Relaxed structures: I-42m Cu2CdSnTe4(101) on C2/c SrAl4O7(110)

2 cells of Cu2CdSnTe4(101) on 2 of SrAl4O7(110), with [11-1] along [1-10]; the film is strained by +4.4% and −4.9% in the plane and +0.8% along its normal. The learned potential PET-MAD placed the film on the substrate, for up to three pairs of terminations. DFT then relaxed up to 6 Å on each side of the interface, with the rest of the substrate held and the rest of the film rigid, and the same atoms of each slab alone.

The interface (48 Al, 8 Cd, 16 Cu, 84 O, 8 Sn, 12 Sr and 32 Te atoms), relaxed in r2SCAN+rVV10:
208
Lattice="-1.8012 7.7044 0 -11.0682 0 0 0 0 57.6" pbc="T T F"
O -8.053 6.036 7.129
O -2.519 6.036 7.129
O -8.658 1.975 7.646
O -3.124 1.975 7.646
Al -12.146 5.313 7.579
Al -6.612 5.313 7.579
O -10.878 6.394 7.781
O -5.344 6.394 7.781
Sr -10.614 0.814 7.896
Sr -5.08 0.814 7.896
Al -9.27 6.119 8.393
Al -3.736 6.119 8.393
O -6.564 3.835 8.454
O -1.03 3.835 8.454
Al -8.206 3.027 8.877
Al -2.672 3.027 8.877
O -9.335 4.457 9.14
O -3.801 4.457 9.14
O -8.644 7.379 9.408
O -3.11 7.379 9.408
Al -10.879 3.785 9.808
Al -5.345 3.785 9.808
O -10.543 2.111 10.076
O -5.009 2.111 10.076
O -7.761 2.392 10.46
O -2.227 2.392 10.46
Al -7.399 0.696 10.685
Al -1.865 0.696 10.685
O -11.422 4.804 11.073
O -5.888 4.804 11.073
O -8.983 0.021 11.235
O -3.449 0.021 11.235
Al -10.166 1.314 11.577
Al -4.632 1.314 11.577
O -6.221 0.597 12.045
O -0.687 0.597 12.045
Al -10.877 6.133 12.036
Al -5.342 6.133 12.036
Sr -7.753 3.866 12.513
Sr -2.219 3.866 12.513
O -9.305 5.87 12.75
O -3.771 5.87 12.75
O -9.62 2.233 12.925
O -4.086 2.233 12.925
O -12.072 6.279 13.318
O -6.538 6.279 13.318
Al -8.112 7.034 13.309
Al -2.578 7.034 13.309
Al -10.161 2.703 14.499
Al -4.627 2.703 14.499
O -11.735 3.458 14.489
O -6.201 3.458 14.489
O -8.653 7.504 14.883
O -3.119 7.504 14.883
O -8.968 3.868 15.057
O -3.434 3.868 15.057
Sr -10.52 5.871 15.294
Sr -4.986 5.871 15.294
O -10.254 1.434 15.759
O -4.72 1.434 15.759
Al -7.394 3.62 15.77
Al -1.86 3.62 15.77
Al -6.309 0.718 16.233
Al -0.775 0.718 16.233
O -7.487 2.023 16.576
O -1.953 2.023 16.576
O -6.853 4.965 16.713
O -1.319 4.965 16.713
Al -9.076 1.347 17.105
Al -3.542 1.347 17.105
O -10.52 7.37 17.373
O -4.986 7.37 17.373
O -7.753 7.637 17.744
O -2.219 7.637 17.744
Al -7.395 5.956 18.012
Al -1.861 5.956 18.012
O -9.619 2.338 18.404
O -4.085 2.338 18.404
O -8.985 5.28 18.541
O -3.451 5.28 18.541
Al -10.162 6.585 18.884
Al -4.628 6.585 18.884
Al -9.078 3.683 19.347
Al -3.543 3.683 19.347
O -11.752 5.869 19.358
O -6.218 5.869 19.358
Sr -5.952 1.432 19.823
Sr -0.418 1.432 19.823
O -7.504 3.435 20.06
O -1.97 3.435 20.06
O -9.62 7.504 20.235
O -4.086 7.504 20.235
O -10.271 3.845 20.628
O -4.737 3.845 20.628
Al -11.845 4.6 20.619
Al -6.311 4.6 20.619
Al -8.36 0.269 21.808
Al -2.826 0.269 21.808
O -9.934 1.024 21.799
O -4.4 1.024 21.799
O -6.852 5.07 22.192
O -1.318 5.07 22.192
O -7.167 1.433 22.367
O -1.633 1.433 22.367
Sr -8.719 3.437 22.604
Sr -3.185 3.437 22.604
O -10.211 6.655 23.012
Al -11.122 1.188 23.09
Al -5.593 1.19 23.086
O -4.685 6.691 23.056
Al -11.794 5.968 23.522
Al -6.28 5.985 23.52
O -7.443 7.294 23.891
O -1.893 7.28 23.884
O -10.601 2.523 24.061
O -5.089 2.532 24.055
Al -9.053 6.628 24.382
Al -3.489 6.615 24.395
O -3.176 4.934 24.712
O -8.7 4.958 24.704
O -11.459 5.186 25.034
O -5.915 5.202 25.021
Al -11.13 3.509 25.378
Al -5.616 3.526 25.362
O -7.889 0.006 25.551
O -3.98 7.65 25.673
O -1.661 2.891 25.955
O -7.201 2.968 26.009
Al -2.859 4.184 26.255
Al -8.394 4.295 26.291
Al -7.332 1.27 26.606
Al -1.759 1.268 26.737
O -9.94 3.47 26.735
O -4.452 3.451 26.733
Sr -11.646 6.831 26.905
Sr -5.919 6.77 26.883
O -5.713 0.923 27.159
O -11.237 1.06 27.37
O -7.981 5.473 27.515
O -2.347 5.217 27.558
O -8.535 1.237 27.84
O -3.072 1.285 27.859
Al -10.005 2.123 27.942
Al -4.598 2.069 27.89
Sn -8.482 6.684 29.156
Sn -2.492 4.725 29.57
Te -5.227 6.567 30.106
Te -5.677 2.167 30.287
Te -10.33 3.278 30.285
Te -11.696 6.925 30.271
Cu -7.883 3.146 31.2
Cu -2.994 7.029 31.358
Te -7.242 5.539 31.885
Te -0.994 1.8 32.015
Cd -3.745 2.579 32.286
Cd -10.026 6.535 32.533
Te -8.255 1.614 33.238
Te -3.603 5.381 33.237
Cu -10.589 2.282 34.009
Cu -5.916 6.136 34.012
Te -4.032 0.897 34.733
Te -10.467 4.749 34.733
Sn -6.538 1.904 35.392
Sn -1.905 5.757 35.392
Te -0.242 0.838 35.925
Te -6.677 4.69 35.925
Cu -2.568 1.516 36.753
Cu -9.002 5.368 36.753
Te -7.165 0.148 37.497
Te -2.532 4 37.497
Cd -9.694 1.157 38.213
Cd -5.061 5.01 38.213
Te -3.396 0.11 38.739
Te -9.831 3.962 38.739
Cu -5.736 0.757 39.544
Cu -1.102 4.609 39.544
Te -5.696 3.231 40.327
Te -12.13 7.083 40.327
Sn -1.767 0.387 40.985
Sn -8.202 4.239 40.985
Te -1.906 3.172 41.518
Te -8.341 7.025 41.518
Cu -4.231 3.85 42.346
Cu -10.666 7.702 42.346
Te -8.829 2.482 43.09
Te -4.196 6.334 43.09
Cd -11.358 3.492 43.806
Cd -6.724 7.344 43.806
Te -5.059 2.444 44.332
Te -11.494 6.296 44.332
Cu -7.399 3.092 45.137
Cu -2.766 6.944 45.137
Te -0.897 1.697 45.902
Te -7.332 5.549 45.902
Sn -3.396 2.714 46.563
Sn -9.83 6.566 46.563
Te -8.232 1.659 47.136
Te -3.598 5.511 47.136
Cu -10.673 2.061 48.096
Cu -6.039 5.914 48.096
Te -4.136 0.897 48.569
Te -10.571 4.749 48.569
Cd -6.355 2.686 48.987
Cd -1.722 6.538 48.987
Cu -1.831 1.288 49.352
Cu -8.266 5.14 49.352
Te -10.758 1.112 50.477
Te -6.124 4.964 50.477

The strained slab of I-42m Cu2CdSnTe4(101) alone (8 Cd, 16 Cu, 8 Sn and 32 Te atoms), relaxed in r2SCAN+rVV10:
64
Lattice="-1.8012 7.7044 0 -11.0682 0 0 0 0 34.56" pbc="T T F"
Te -8.791 2.341 6.618
Te -4.158 6.19 6.617
Te -4.931 2.366 7.658
Te -11.367 6.218 7.659
Sn -10.888 3.474 7.76
Sn -6.254 7.326 7.76
Cu -7.253 2.967 8.596
Cu -2.623 6.82 8.595
Te -0.927 1.606 9.46
Te -7.361 5.458 9.461
Cd -3.488 2.686 10.086
Cd -9.922 6.538 10.085
Te -8.142 1.629 10.633
Te -3.509 5.482 10.633
Cu -10.491 2.258 11.447
Cu -5.857 6.11 11.448
Te -4.02 0.882 12.23
Te -10.455 4.734 12.23
Sn -6.527 1.889 12.889
Sn -1.893 5.742 12.889
Te -0.231 0.823 13.422
Te -6.665 4.675 13.422
Cu -2.556 1.5 14.25
Cu -8.991 5.353 14.25
Te -7.154 0.133 14.994
Te -2.52 3.985 14.994
Cd -9.683 1.142 15.71
Cd -5.049 4.994 15.71
Te -3.384 0.095 16.236
Te -9.819 3.947 16.236
Cu -5.724 0.742 17.041
Cu -1.091 4.594 17.041
Te -5.684 3.216 17.823
Te -12.119 7.068 17.823
Sn -1.756 0.371 18.482
Sn -8.19 4.224 18.482
Te -1.894 3.157 19.015
Te -8.329 7.01 19.015
Cu -4.22 3.835 19.843
Cu -10.654 7.687 19.843
Te -8.817 2.467 20.587
Te -4.184 6.319 20.587
Cd -11.346 3.477 21.303
Cd -6.713 7.329 21.303
Te -5.048 2.429 21.829
Te -11.482 6.281 21.829
Cu -7.388 3.077 22.634
Cu -2.754 6.929 22.634
Te -0.886 1.682 23.399
Te -7.32 5.534 23.399
Sn -3.384 2.699 24.06
Sn -9.819 6.551 24.06
Te -8.22 1.644 24.632
Te -3.586 5.496 24.632
Cu -10.661 2.046 25.593
Cu -6.028 5.899 25.593
Te -4.125 0.881 26.066
Te -10.559 4.734 26.066
Cd -6.343 2.671 26.484
Cd -1.71 6.523 26.484
Cu -1.819 1.273 26.849
Cu -8.254 5.125 26.849
Te -10.746 1.097 27.974
Te -6.113 4.949 27.974

The interface (48 Al, 8 Cd, 16 Cu, 84 O, 8 Sn, 12 Sr and 32 Te atoms), relaxed in r2SCAN+rVV10:
208
Lattice="-1.8012 7.7044 0 -11.0682 0 0 0 0 56" pbc="T T F"
O -8.053 6.036 6.559
O -2.519 6.036 6.559
Al -12.146 5.313 7.009
Al -6.612 5.313 7.009
O -8.658 1.975 7.076
O -3.124 1.975 7.076
O -10.878 6.394 7.21
O -5.344 6.394 7.21
Sr -10.614 0.814 7.325
Sr -5.08 0.814 7.325
Al -9.27 6.119 7.823
Al -3.736 6.119 7.823
O -6.564 3.835 7.884
O -1.03 3.835 7.884
Al -8.206 3.027 8.306
Al -2.672 3.027 8.306
O -9.335 4.457 8.57
O -3.801 4.457 8.57
O -8.644 7.379 8.838
O -3.11 7.379 8.838
Al -10.879 3.785 9.237
Al -5.345 3.785 9.237
O -10.543 2.111 9.506
O -5.009 2.111 9.506
O -7.761 2.392 9.89
O -2.227 2.392 9.89
Al -7.399 0.696 10.114
Al -1.865 0.696 10.114
O -11.422 4.804 10.503
O -5.888 4.804 10.503
O -8.983 0.021 10.665
O -3.449 0.021 10.665
Al -10.166 1.314 11.007
Al -4.632 1.314 11.007
O -6.221 0.597 11.474
O -0.687 0.597 11.474
Al -10.877 6.133 11.466
Al -5.342 6.133 11.466
Sr -7.753 3.866 11.943
Sr -2.219 3.866 11.943
O -9.305 5.87 12.18
O -3.771 5.87 12.18
O -9.62 2.233 12.354
O -4.086 2.233 12.354
O -12.072 6.279 12.748
O -6.538 6.279 12.748
Al -8.112 7.034 12.738
Al -2.578 7.034 12.738
Al -10.161 2.703 13.928
Al -4.627 2.703 13.928
O -11.735 3.458 13.918
O -6.201 3.458 13.918
O -8.653 7.504 14.312
O -3.119 7.504 14.312
O -8.968 3.868 14.486
O -3.434 3.868 14.486
Sr -10.52 5.871 14.723
Sr -4.986 5.871 14.723
O -10.254 1.434 15.189
O -4.72 1.434 15.189
Al -7.394 3.62 15.2
Al -1.86 3.62 15.2
Al -6.309 0.718 15.663
Al -0.775 0.718 15.663
O -7.487 2.023 16.006
O -1.953 2.023 16.006
O -6.853 4.965 16.143
O -1.319 4.965 16.143
Al -9.076 1.347 16.535
Al -3.542 1.347 16.535
O -10.52 7.37 16.803
O -4.986 7.37 16.803
O -7.753 7.637 17.173
O -2.219 7.637 17.173
Al -7.395 5.956 17.441
Al -1.861 5.956 17.441
O -9.619 2.338 17.833
O -4.085 2.338 17.833
O -8.985 5.28 17.97
O -3.451 5.28 17.97
Al -10.162 6.585 18.313
Al -4.628 6.585 18.313
Al -9.078 3.683 18.776
Al -3.543 3.683 18.776
O -11.752 5.869 18.787
O -6.218 5.869 18.787
Sr -5.952 1.432 19.253
Sr -0.418 1.432 19.253
O -7.504 3.435 19.489
O -1.97 3.435 19.489
O -9.62 7.504 19.664
O -4.086 7.504 19.664
Al -11.845 4.6 20.048
Al -6.311 4.6 20.048
O -10.271 3.845 20.058
O -4.737 3.845 20.058
Al -8.36 0.269 21.238
Al -2.826 0.269 21.238
O -9.934 1.024 21.228
O -4.4 1.024 21.228
O -6.852 5.07 21.622
O -1.318 5.07 21.622
O -7.167 1.433 21.796
O -1.633 1.433 21.796
Sr -8.719 3.437 22.033
Sr -3.185 3.437 22.033
Al -11.12 1.208 22.528
Al -5.601 1.168 22.493
O -10.225 6.656 22.457
O -4.718 6.749 22.541
Al -11.82 5.973 22.956
Al -6.302 5.991 22.982
O -5.12 2.581 23.347
O -7.494 7.282 23.302
O -1.883 7.315 23.351
O -10.607 2.523 23.542
Al -9.076 6.595 23.844
Al -3.509 6.688 23.865
O -3.136 4.985 24.026
O -8.677 4.924 24.172
O -11.432 5.213 24.473
O -5.91 5.213 24.5
Al -5.628 3.503 24.689
Al -11.054 3.562 24.858
O -9.726 7.648 25.039
O -2.111 0.068 25.165
O -7.145 2.846 25.398
O -1.586 3.011 25.52
Al -2.877 4.261 25.593
Al -8.253 4.248 25.735
O -4.356 3.303 25.904
Al -7.227 1.147 26.07
O -9.841 3.483 26.214
Sr -11.849 6.939 26.194
Al -1.709 1.374 26.26
O -5.595 0.758 26.543
O -2.833 5.533 26.746
Sr -5.611 6.515 26.672
O -7.659 5.237 27.023
O -11.235 1.22 27.054
Al -4.579 2.028 27.103
O -8.444 1.243 27.339
O -3.006 1.342 27.441
Al -9.885 2.203 27.446
Cu -2.698 5.652 28.607
Cd -8.418 5.502 28.966
Te -5.372 3.303 29.173
Te -11.249 5.894 29.181
Cu -8.28 0.43 29.31
Cd -3.032 1.88 29.773
Te -9.055 2.78 30.056
Te -4.404 6.849 30.093
Cu -6.681 1.824 30.807
Cu -2.068 6.092 30.948
Te -8.51 7.058 31.435
Te -2.111 3.597 31.764
Sn -10.716 2.51 32.342
Sn -5.98 6.237 32.369
Te -5.916 3.407 32.872
Te -12.276 7.454 32.905
Cu -3.539 2.837 33.697
Cu -9.974 6.69 33.697
Te -3.575 0.353 34.441
Te -10.01 4.205 34.441
Cd -7.481 3.196 35.157
Cd -2.847 7.048 35.157
Te -7.345 0.391 35.683
Te -2.711 4.243 35.683
Cu -11.439 3.596 36.488
Cu -6.806 7.448 36.488
Te -0.411 1.122 37.27
Te -6.846 4.974 37.27
Sn -8.973 0.114 37.929
Sn -4.34 3.966 37.929
Te -4.201 1.181 38.462
Te -10.636 5.033 38.462
Cu -1.876 0.503 39.29
Cu -8.31 4.355 39.29
Te -8.346 1.871 40.034
Te -3.712 5.723 40.034
Cd -5.817 0.861 40.75
Cd -1.184 4.714 40.75
Te -1.047 1.909 41.276
Te -7.482 5.761 41.276
Cu -9.776 1.261 42.081
Cu -5.142 5.114 42.081
Te -5.182 2.64 42.863
Te -11.617 6.492 42.863
Sn -2.676 1.632 43.522
Sn -9.111 5.484 43.522
Te -8.972 2.698 44.055
Te -4.338 6.551 44.055
Cu -6.642 1.987 44.886
Cu -2.008 5.84 44.886
Te -2.065 3.341 45.645
Te -8.5 7.193 45.645
Cd -10.556 2.497 46.422
Cd -5.922 6.349 46.422
Te -5.722 3.519 46.764
Te -12.156 7.371 46.764
Cu -3.492 2.624 47.715
Cu -9.927 6.476 47.715
Sn -7.69 2.969 48.635
Sn -3.057 6.821 48.635
Te -3.895 0.279 48.783
Te -10.33 4.131 48.783
Te -7.023 0.427 49.411
Te -2.389 4.279 49.411

The strained slab of I-42m Cu2CdSnTe4(101) alone (8 Cd, 16 Cu, 8 Sn and 32 Te atoms), relaxed in r2SCAN+rVV10:
64
Lattice="-1.8012 7.7044 0 -11.0682 0 0 0 0 34.56" pbc="T T F"
Te -5.399 2.377 6.735
Te -11.836 6.24 6.74
Cu -9.657 0.745 7.662
Cu -5.03 4.579 7.675
Cd -3.337 1.751 8.365
Cd -9.774 5.613 8.368
Te -8.851 2.857 8.614
Te -4.22 6.698 8.614
Cu -6.344 2.215 9.124
Cu -1.715 6.055 9.128
Te -1.966 3.536 10.071
Te -8.401 7.396 10.072
Sn -10.552 2.46 10.787
Sn -5.921 6.314 10.788
Te -5.777 3.529 11.273
Te -12.212 7.378 11.272
Cu -3.447 2.895 12.106
Cu -9.881 6.747 12.106
Te -3.482 0.411 12.85
Te -9.917 4.263 12.85
Cd -7.388 3.253 13.566
Cd -2.755 7.106 13.566
Te -7.252 0.449 14.092
Te -2.619 4.301 14.092
Cu -11.347 3.653 14.897
Cu -6.713 7.505 14.897
Te -0.319 1.179 15.679
Te -6.753 5.032 15.679
Sn -8.88 0.172 16.338
Sn -4.247 4.024 16.338
Te -4.108 1.238 16.871
Te -10.543 5.09 16.871
Cu -1.783 0.561 17.699
Cu -8.218 4.413 17.699
Te -8.254 1.929 18.443
Te -3.62 5.781 18.443
Cd -5.725 0.919 19.159
Cd -12.159 4.771 19.159
Te -0.955 1.967 19.685
Te -7.39 5.819 19.685
Cu -9.683 1.319 20.49
Cu -5.05 5.171 20.49
Te -5.09 2.697 21.273
Te -11.524 6.55 21.273
Sn -2.583 1.69 21.931
Sn -9.018 5.542 21.931
Te -8.88 2.756 22.464
Te -4.246 6.608 22.464
Cu -6.549 2.045 23.295
Cu -1.915 5.897 23.295
Te -1.973 3.398 24.054
Te -8.408 7.25 24.054
Cd -10.463 2.555 24.831
Cd -5.83 6.407 24.831
Te -5.629 3.577 25.173
Te -12.064 7.429 25.173
Cu -3.4 2.682 26.124
Cu -9.835 6.534 26.124
Sn -7.598 3.026 27.044
Sn -2.964 6.879 27.044
Te -3.803 0.337 27.192
Te -10.238 4.189 27.192
Te -6.93 0.484 27.82
Te -2.297 4.337 27.82
